Relaxed structures from a DFT study of hexafluorobutadiene adsorbed on amorphous Si3N4 with 4.3 NH2 and 4.3 NH per nm²

They can include metastable forms and reference structures, such as a clean host or a free molecule. Learned potentials proposed many of the starting structures, and made any amorphous part.

A slab (C4F6H28N46Si31), relaxed in r2SCAN+rVV10 with the first 39 atoms held:
115
Lattice="10.7284 0 0 0.5929 10.8538 0 0 0 30" pbc="T T F"
H 2.188 4.547 5
H 5.754 2.33 5.18
H 10.494 4.261 5.169
H 3.997 7.335 5.398
H 6.981 8.052 5.417
H 3.483 2.948 5.589
H 6.258 10.457 5.727
H 5.228 4.859 5.786
Si 1.007 4.577 5.898
H 1.956 8.568 6.009
H 10.335 1.802 6.179
N 3.734 6.919 6.282
Si 5.192 1.868 6.478
N 3.711 2.662 6.536
N 8.811 6.255 6.483
H 2.967 10.382 6.474
N 5.474 0.144 6.553
H 8.732 0.884 6.606
H 11.187 8.916 6.608
N 0.959 6.191 6.706
Si 7.428 7.49 6.714
N 8.138 0.096 6.828
Si 4.791 5.75 6.882
Si 2.231 7.385 6.867
N 10.335 8.554 7.019
N 1.193 3.546 7.276
Si 10.277 6.88 7.401
N 3.258 10.443 7.433
Si 10.619 2.415 7.501
N 6.178 6.616 7.522
Si 6.697 0.455 7.707
N 6.376 2.136 7.84
Si 2.889 3.427 7.774
Si 9.291 9.658 7.783
Si 8.696 4.95 7.914
N 7.897 8.588 7.904
N 9.094 3.269 7.985
N 3.942 4.813 8.137
N 2.371 7.853 8.543
Si 2.261 0.795 8.617
N 0.539 1.138 8.56
Si 3.484 9.261 8.63
Si 7.495 3.03 8.837
N 9.805 5.957 8.786
N 7.273 4.741 8.889
N 3.076 2.26 8.998
N 4.978 8.625 9.001
Si 6.636 8.917 9.037
Si 6.422 6.199 9.216
N 7.099 10.531 9.343
N 9.643 10.522 9.313
Si 3.917 5.097 9.823
N 3.424 10.559 9.811
Si 10.523 0.269 9.895
Si 1.962 7.071 10.099
N 7.032 7.59 10.098
N 5.011 6.283 10.249
N 2.291 5.349 10.265
Si 10.044 5.739 10.447
N 7.787 2.462 10.457
Si 8.421 10.342 10.507
Si 3.653 2.447 10.623
N 4.63 3.792 10.596
Si 4.701 7.942 10.618
N 0.965 9.683 10.604
N 10.536 4.112 10.838
N 11.107 7.058 10.755
N 3.031 7.995 11.142
N 4.739 1.268 11.245
N 10.477 1.354 11.268
Si 9.433 2.775 11.275
Si 4.376 10.706 11.267
Si 1.474 4.266 11.4
Si 10.632 8.581 11.413
N 8.954 8.865 11.366
Si 6.449 1.778 11.543
H 5.079 4.019 11.479
N 8.725 6.015 11.5
Si 7.926 7.503 11.533
N 2.224 2.695 11.583
N 5.249 9.274 11.601
Si 2.139 9.368 11.837
N 7.384 0.392 11.895
Si 1.264 1.405 12.223
H 8.596 5.325 12.232
N 2.938 10.832 12.325
H 5.832 9.128 12.417
H 7.851 10.678 12.721
N 6.188 2.878 12.826
N 8.998 3.198 12.908
N 0.844 8.823 12.869
N 1.635 4.998 12.951
H 1.356 5.965 13.039
N 7.049 7.621 13.027
H 6.923 3.463 13.191
H 6.462 6.829 13.264
H 8.558 2.432 13.407
H 5.398 2.755 13.438
H 9.85 3.41 13.42
H 0.93 8.166 13.629
N 0.764 1.86 13.818
H 1.347 4.456 13.753
H 7.624 7.841 13.83
H 10.757 1.275 14.195
H 1.524 1.873 14.485
F 3.185 8.085 14.51
F 6.459 10.479 14.545
F 3.792 1.302 14.793
C 5.293 10.03 15.068
C 3.707 0.054 15.189
C 4.274 7.779 15.169
C 5.257 8.641 15.425
F 4.277 6.534 15.575
F 3.138 10.636 15.726
F 6.35 8.171 16.069

A slab (C4F6H28N46Si31), relaxed in r2SCAN+rVV10 with the first 39 atoms held:
115
Lattice="10.7284 0 0 0.5929 10.8538 0 0 0 30" pbc="T T F"
H 2.188 4.547 5
H 5.754 2.33 5.18
H 10.494 4.261 5.169
H 3.997 7.335 5.398
H 6.981 8.052 5.417
H 3.483 2.948 5.589
H 6.258 10.457 5.727
H 5.228 4.859 5.786
Si 1.007 4.577 5.898
H 1.956 8.568 6.009
H 10.335 1.802 6.179
N 3.734 6.919 6.282
Si 5.192 1.868 6.478
N 3.711 2.662 6.536
N 8.811 6.255 6.483
H 2.967 10.382 6.474
N 5.474 0.144 6.553
H 8.732 0.884 6.606
H 11.187 8.916 6.608
N 0.959 6.191 6.706
Si 7.428 7.49 6.714
N 8.138 0.096 6.828
Si 4.791 5.75 6.882
Si 2.231 7.385 6.867
N 10.335 8.554 7.019
N 1.193 3.546 7.276
Si 10.277 6.88 7.401
N 3.258 10.443 7.433
Si 10.619 2.415 7.501
N 6.178 6.616 7.522
Si 6.697 0.455 7.707
N 6.376 2.136 7.84
Si 2.889 3.427 7.774
Si 9.291 9.658 7.783
Si 8.696 4.95 7.914
N 7.897 8.588 7.904
N 9.094 3.269 7.985
N 3.942 4.813 8.137
N 2.371 7.853 8.543
Si 2.261 0.795 8.616
N 0.539 1.138 8.562
Si 3.485 9.26 8.629
Si 7.494 3.03 8.838
N 9.803 5.96 8.787
N 7.272 4.741 8.888
N 3.078 2.263 8.999
N 4.979 8.624 8.999
Si 6.638 8.917 9.039
Si 6.425 6.201 9.216
N 7.101 10.531 9.343
N 9.645 10.517 9.314
Si 3.916 5.1 9.82
N 3.426 10.559 9.807
Si 10.522 0.268 9.898
Si 1.962 7.071 10.101
N 7.036 7.59 10.099
N 5.014 6.282 10.25
N 2.292 5.348 10.267
Si 10.04 5.743 10.449
N 7.781 2.466 10.459
Si 8.424 10.334 10.508
Si 3.65 2.447 10.625
N 4.632 3.794 10.604
Si 4.702 7.944 10.616
N 0.963 9.684 10.614
N 10.535 4.114 10.829
N 11.108 7.057 10.76
N 3.033 7.995 11.141
N 4.74 1.269 11.241
N 10.475 1.358 11.267
Si 9.431 2.78 11.273
Si 4.377 10.706 11.26
Si 1.469 4.264 11.398
Si 10.635 8.578 11.427
N 8.957 8.862 11.378
Si 6.449 1.77 11.546
H 5.055 4.061 11.482
N 8.721 6.017 11.505
Si 7.919 7.505 11.546
N 2.223 2.694 11.586
N 5.257 9.278 11.588
Si 2.144 9.367 11.839
N 7.385 0.387 11.89
Si 1.262 1.399 12.226
H 8.604 5.326 12.239
N 2.943 10.832 12.316
H 5.79 9.118 12.436
H 7.919 10.689 12.732
N 6.21 2.782 12.914
N 8.993 3.229 12.893
N 0.859 8.817 12.878
N 1.623 4.983 12.954
N 7.027 7.629 13.027
H 6.842 3.535 13.141
H 1.321 5.94 13.062
H 5.283 2.889 13.293
H 6.408 6.869 13.278
H 8.509 2.505 13.411
H 9.836 3.441 13.418
H 0.957 8.162 13.64
H 1.359 4.418 13.749
N 0.755 1.828 13.825
H 7.563 7.903 13.839
H 10.69 1.289 14.151
H 1.493 1.743 14.512
F 3.872 1.201 14.693
F 8.002 10.013 14.79
C 4.555 10.817 15.12
C 7.021 10.793 15.31
C 5.714 10.206 15.379
F 3.388 10.281 15.358
F 7.975 1.666 15.523
C 6.775 1.169 15.691
F 5.667 8.926 15.804
F 5.962 2.02 16.262

A slab (C4F6H28N46Si31), relaxed in r2SCAN+rVV10 with the first 39 atoms held:
115
Lattice="10.7284 0 0 0.5929 10.8538 0 0 0 30" pbc="T T F"
H 2.188 4.547 5
H 5.754 2.33 5.18
H 10.494 4.261 5.169
H 3.997 7.335 5.398
H 6.981 8.052 5.417
H 3.483 2.948 5.589
H 6.258 10.457 5.727
H 5.228 4.859 5.786
Si 1.007 4.577 5.898
H 1.956 8.568 6.009
H 10.335 1.802 6.179
N 3.734 6.919 6.282
Si 5.192 1.868 6.478
N 3.711 2.662 6.536
N 8.811 6.255 6.483
H 2.967 10.382 6.474
N 5.474 0.144 6.553
H 8.732 0.884 6.606
H 11.187 8.916 6.608
N 0.959 6.191 6.706
Si 7.428 7.49 6.714
N 8.138 0.096 6.828
Si 4.791 5.75 6.882
Si 2.231 7.385 6.867
N 10.335 8.554 7.019
N 1.193 3.546 7.276
Si 10.277 6.88 7.401
N 3.258 10.443 7.433
Si 10.619 2.415 7.501
N 6.178 6.616 7.522
Si 6.697 0.455 7.707
N 6.376 2.136 7.84
Si 2.889 3.427 7.774
Si 9.291 9.658 7.783
Si 8.696 4.95 7.914
N 7.897 8.588 7.904
N 9.094 3.269 7.985
N 3.942 4.813 8.137
N 2.371 7.853 8.543
Si 2.26 0.795 8.615
N 0.538 1.137 8.561
Si 3.485 9.26 8.628
Si 7.496 3.029 8.838
N 9.805 5.958 8.787
N 7.273 4.74 8.89
N 3.076 2.261 8.997
N 4.978 8.624 8.999
Si 6.637 8.917 9.038
Si 6.423 6.199 9.215
N 7.099 10.53 9.344
N 9.642 10.52 9.316
Si 3.915 5.099 9.822
N 3.426 10.558 9.806
Si 10.522 0.269 9.897
Si 1.96 7.072 10.1
N 7.037 7.589 10.095
N 5.013 6.283 10.249
N 2.289 5.35 10.265
N 7.786 2.462 10.459
Si 10.043 5.742 10.451
Si 8.421 10.341 10.51
Si 3.65 2.449 10.623
N 4.628 3.794 10.598
Si 4.697 7.942 10.615
N 0.964 9.684 10.608
N 10.535 4.115 10.84
N 11.106 7.062 10.756
N 3.031 7.995 11.142
N 4.739 1.269 11.242
N 10.476 1.355 11.269
Si 9.434 2.777 11.278
Si 4.379 10.705 11.256
Si 1.474 4.268 11.403
Si 10.633 8.581 11.423
N 8.954 8.866 11.376
Si 6.447 1.779 11.545
H 5.073 4.029 11.478
N 8.728 6.021 11.509
Si 7.921 7.506 11.535
N 2.221 2.695 11.582
N 5.257 9.274 11.59
Si 2.142 9.369 11.838
N 7.381 0.392 11.898
Si 1.264 1.402 12.225
H 8.591 5.323 12.232
N 2.945 10.835 12.314
H 5.785 9.12 12.442
H 7.856 10.678 12.724
N 6.19 2.857 12.845
N 8.998 3.203 12.909
N 0.853 8.825 12.874
N 1.644 4.992 12.951
N 7.029 7.612 13.032
H 1.425 5.971 13.059
H 6.9 3.482 13.192
H 6.42 6.821 13.214
H 8.55 2.446 13.413
H 5.351 2.808 13.398
H 9.847 3.421 13.424
H 0.954 8.179 13.642
N 0.77 1.833 13.827
H 1.389 4.454 13.765
H 7.639 7.724 13.834
H 10.741 1.259 14.178
F 5.784 10.651 14.337
H 1.524 1.785 14.5
F 3.07 7.762 14.845
C 4.051 0.026 14.945
F 3.807 1.31 15.057
C 4.08 8.515 15.329
C 3.839 9.928 15.41
F 5.416 6.61 15.484
C 5.21 7.893 15.662
F 2.666 10.308 15.958
F 6.257 8.491 16.181

A slab (C4F6H28N46Si31), relaxed in r2SCAN+rVV10 with the first 39 atoms held:
115
Lattice="10.7284 0 0 0.5929 10.8538 0 0 0 30" pbc="T T F"
H 2.188 4.547 5
H 5.754 2.33 5.18
H 10.494 4.261 5.169
H 3.997 7.335 5.398
H 6.981 8.052 5.417
H 3.483 2.948 5.589
H 6.258 10.457 5.727
H 5.228 4.859 5.786
Si 1.007 4.577 5.898
H 1.956 8.568 6.009
H 10.335 1.802 6.179
N 3.734 6.919 6.282
Si 5.192 1.868 6.478
N 3.711 2.662 6.536
N 8.811 6.255 6.483
H 2.967 10.382 6.474
N 5.474 0.144 6.553
H 8.732 0.884 6.606
H 11.187 8.916 6.608
N 0.959 6.191 6.706
Si 7.428 7.49 6.714
N 8.138 0.096 6.828
Si 4.791 5.75 6.882
Si 2.231 7.385 6.867
N 10.335 8.554 7.019
N 1.193 3.546 7.276
Si 10.277 6.88 7.401
N 3.258 10.443 7.433
Si 10.619 2.415 7.501
N 6.178 6.616 7.522
Si 6.697 0.455 7.707
N 6.376 2.136 7.84
Si 2.889 3.427 7.774
Si 9.291 9.658 7.783
Si 8.696 4.95 7.914
N 7.897 8.588 7.904
N 9.094 3.269 7.985
N 3.942 4.813 8.137
N 2.371 7.853 8.543
Si 2.262 0.795 8.616
N 0.539 1.137 8.562
Si 3.486 9.26 8.629
Si 7.496 3.029 8.837
N 9.8 5.964 8.785
N 7.275 4.741 8.893
N 3.076 2.262 8.999
N 4.98 8.627 9.001
Si 6.639 8.917 9.04
Si 6.424 6.2 9.216
N 7.104 10.531 9.343
N 9.647 10.519 9.315
Si 3.921 5.096 9.823
N 3.425 10.559 9.808
Si 10.526 0.267 9.899
Si 1.965 7.069 10.103
N 7.038 7.589 10.1
N 5.013 6.284 10.245
N 2.296 5.346 10.274
Si 10.036 5.742 10.444
N 7.788 2.458 10.456
Si 8.426 10.337 10.509
Si 3.655 2.449 10.622
N 4.637 3.792 10.598
Si 4.702 7.943 10.617
N 0.965 9.683 10.616
N 10.523 4.106 10.802
N 11.11 7.052 10.759
N 3.034 7.994 11.142
N 4.741 1.267 11.238
N 10.483 1.357 11.271
Si 9.432 2.773 11.266
Si 4.379 10.705 11.262
Si 1.454 4.257 11.38
Si 10.639 8.574 11.422
N 8.962 8.862 11.372
Si 6.45 1.773 11.542
H 5.073 4.029 11.482
N 8.734 6.025 11.517
Si 7.922 7.509 11.544
N 2.226 2.701 11.585
N 5.264 9.277 11.587
Si 2.146 9.366 11.841
N 7.386 0.387 11.896
Si 1.272 1.399 12.228
H 8.573 5.312 12.221
N 2.945 10.832 12.318
H 5.763 9.119 12.456
H 7.856 10.673 12.721
N 6.198 2.842 12.847
N 9.008 3.213 12.897
N 0.862 8.805 12.879
N 1.509 4.962 12.959
N 7.045 7.644 13.04
H 1.028 5.848 13.057
H 6.886 3.498 13.177
H 6.405 6.888 13.254
H 8.542 2.478 13.416
H 5.364 2.79 13.406
H 9.848 3.451 13.414
F 4.585 5.685 13.455
H 0.973 8.121 13.613
H 1.208 4.322 13.684
N 0.797 1.821 13.846
H 7.645 7.796 13.841
H 10.705 1.316 14.16
F 3.88 8.156 14.319
H 1.539 1.626 14.508
C 4.003 5.85 14.662
C 3.715 7.089 15.057
C 3.764 4.653 15.418
F 4.795 3.778 15.485
C 2.637 4.324 16.046
F 1.546 5.052 16.033
F 3.201 7.378 16.232
F 2.498 3.242 16.774

A slab (C4F6H28N46Si31), relaxed in r2SCAN+rVV10 with the first 39 atoms held:
115
Lattice="10.7284 0 0 0.5929 10.8538 0 0 0 30" pbc="T T F"
H 2.188 4.547 5
H 5.754 2.33 5.18
H 10.494 4.261 5.169
H 3.997 7.335 5.398
H 6.981 8.052 5.417
H 3.483 2.948 5.589
H 6.258 10.457 5.727
H 5.228 4.859 5.786
Si 1.007 4.577 5.898
H 1.956 8.568 6.009
H 10.335 1.802 6.179
N 3.734 6.919 6.282
Si 5.192 1.868 6.478
N 3.711 2.662 6.536
N 8.811 6.255 6.483
H 2.967 10.382 6.474
N 5.474 0.144 6.553
H 8.732 0.884 6.606
H 11.187 8.916 6.608
N 0.959 6.191 6.706
Si 7.428 7.49 6.714
N 8.138 0.096 6.828
Si 4.791 5.75 6.882
Si 2.231 7.385 6.867
N 10.335 8.554 7.019
N 1.193 3.546 7.276
Si 10.277 6.88 7.401
N 3.258 10.443 7.433
Si 10.619 2.415 7.501
N 6.178 6.616 7.522
Si 6.697 0.455 7.707
N 6.376 2.136 7.84
Si 2.889 3.427 7.774
Si 9.291 9.658 7.783
Si 8.696 4.95 7.914
N 7.897 8.588 7.904
N 9.094 3.269 7.985
N 3.942 4.813 8.137
N 2.371 7.853 8.543
Si 2.223 0.794 8.616
N 0.51 1.107 8.602
Si 3.474 9.265 8.624
Si 7.5 3.032 8.831
N 9.807 5.957 8.782
N 7.267 4.739 8.876
N 3.056 2.258 8.995
N 4.98 8.672 8.994
Si 6.643 8.923 9.029
Si 6.411 6.192 9.206
N 7.139 10.535 9.329
N 9.728 10.402 9.376
Si 3.904 5.122 9.818
N 3.337 10.542 9.818
Si 10.553 0.214 10.044
Si 1.951 7.112 10.111
N 6.998 7.586 10.077
N 4.995 6.304 10.226
N 2.292 5.395 10.296
N 7.814 2.471 10.444
Si 10.024 5.756 10.445
Si 8.421 10.322 10.518
Si 3.659 2.484 10.605
N 4.639 3.823 10.572
Si 4.721 7.965 10.601
N 11.086 7.098 10.731
N 10.537 4.143 10.85
N 3.04 8.03 11.113
N 4.774 1.296 11.158
N 0.851 9.695 11.178
Si 4.397 10.754 11.22
N 10.524 1.411 11.293
Si 9.451 2.799 11.282
Si 1.46 4.317 11.411
N 8.825 8.854 11.377
Si 6.473 1.797 11.517
H 5.099 4.029 11.455
N 8.67 6.003 11.458
Si 7.827 7.474 11.549
N 2.254 2.771 11.593
Si 10.466 8.457 11.563
N 5.259 9.314 11.572
N 7.406 0.417 11.887
Si 2.325 9.379 12.005
Si 1.32 1.465 12.248
H 8.615 5.359 12.241
N 2.432 0.094 12.295
H 5.654 9.135 12.489
H 7.895 10.721 12.728
N 6.183 2.906 12.79
N 9.005 3.213 12.911
N 1.419 5.123 12.959
N 6.899 7.497 13.005
H 2.179 5.778 13.112
H 6.935 3.451 13.184
H 6.363 6.663 13.212
N 10.506 7.887 13.225
H 8.596 2.447 13.435
H 5.426 2.726 13.431
H 9.822 3.514 13.434
H 10.927 6.971 13.379
F 2.208 8.786 13.485
H 1.399 4.473 13.738
N 0.826 1.88 13.847
H 7.428 7.739 13.837
H 10.725 1.405 14.179
F 9.848 9.821 14.177
C 9.936 8.479 14.285
H 1.552 1.763 14.543
C 9.411 7.919 15.4
C 9.374 6.513 15.652
F 10.381 4.406 15.847
C 10.436 5.719 15.761
F 8.149 5.913 15.755
F 0.952 6.144 15.768
F 8.928 8.74 16.378

A slab (H28N46Si31), relaxed in r2SCAN+rVV10 with the first 39 atoms held:
105
Lattice="10.7284 0 0 0.5929 10.8538 0 0 0 26" pbc="T T F"
H 2.188 4.547 5
H 5.754 2.33 5.18
H 10.494 4.261 5.169
H 3.997 7.335 5.398
H 6.981 8.052 5.417
H 3.483 2.948 5.589
H 6.258 10.457 5.727
H 5.228 4.859 5.786
Si 1.007 4.577 5.898
H 1.956 8.568 6.009
H 10.335 1.802 6.179
N 3.734 6.919 6.282
Si 5.192 1.868 6.478
N 3.711 2.662 6.536
N 8.811 6.255 6.483
H 2.967 10.382 6.474
N 5.474 0.144 6.553
H 8.732 0.884 6.606
H 11.187 8.916 6.608
N 0.959 6.191 6.706
Si 7.428 7.49 6.714
N 8.138 0.096 6.828
Si 4.791 5.75 6.882
Si 2.231 7.385 6.867
N 10.335 8.554 7.019
N 1.193 3.546 7.276
Si 10.277 6.88 7.401
N 3.258 10.443 7.433
Si 10.619 2.415 7.501
N 6.178 6.616 7.522
Si 6.697 0.455 7.707
N 6.376 2.136 7.84
Si 2.889 3.427 7.774
Si 9.291 9.658 7.783
Si 8.696 4.95 7.914
N 7.897 8.588 7.904
N 9.094 3.269 7.985
N 3.942 4.813 8.137
N 2.371 7.853 8.543
Si 2.26 0.795 8.617
N 0.538 1.135 8.56
Si 3.486 9.261 8.628
Si 7.497 3.029 8.837
N 9.8 5.962 8.785
N 7.273 4.739 8.89
N 3.071 2.263 9.002
N 4.979 8.625 8.999
Si 6.639 8.917 9.039
Si 6.425 6.198 9.215
N 7.101 10.531 9.344
N 9.644 10.517 9.316
Si 3.917 5.097 9.823
N 3.428 10.558 9.807
Si 10.524 0.267 9.898
Si 1.961 7.068 10.098
N 7.037 7.588 10.096
N 5.013 6.282 10.248
N 2.292 5.346 10.271
Si 10.039 5.742 10.446
N 7.79 2.458 10.457
Si 8.423 10.338 10.511
Si 3.646 2.449 10.629
N 4.624 3.793 10.602
Si 4.701 7.942 10.614
N 0.965 9.683 10.614
N 10.531 4.11 10.809
N 11.108 7.056 10.752
N 3.034 7.987 11.147
N 4.74 1.27 11.244
N 10.478 1.355 11.268
Si 9.44 2.777 11.272
Si 4.38 10.704 11.261
Si 1.455 4.261 11.396
Si 10.636 8.574 11.422
N 8.957 8.863 11.377
Si 6.452 1.777 11.538
H 5.094 4.014 11.475
N 8.721 6.017 11.502
Si 7.92 7.504 11.538
N 2.218 2.695 11.598
N 5.266 9.275 11.584
Si 2.144 9.364 11.842
N 7.385 0.391 11.9
Si 1.264 1.387 12.234
H 8.609 5.336 12.244
N 2.949 10.826 12.316
H 5.759 9.113 12.455
H 7.84 10.667 12.717
N 6.205 2.887 12.818
N 9.034 3.223 12.906
N 0.859 8.805 12.876
N 1.453 4.985 12.962
H 1.699 5.96 13.038
N 7.034 7.623 13.032
H 6.967 3.443 13.177
H 6.404 6.856 13.239
H 9.867 3.562 13.381
H 8.662 2.461 13.46
H 5.438 2.752 13.456
H 0.95 8.121 13.613
H 1.816 4.443 13.73
N 0.771 1.762 13.847
H 7.627 7.77 13.84
H 10.663 1.269 14.133
H 1.493 1.557 14.528
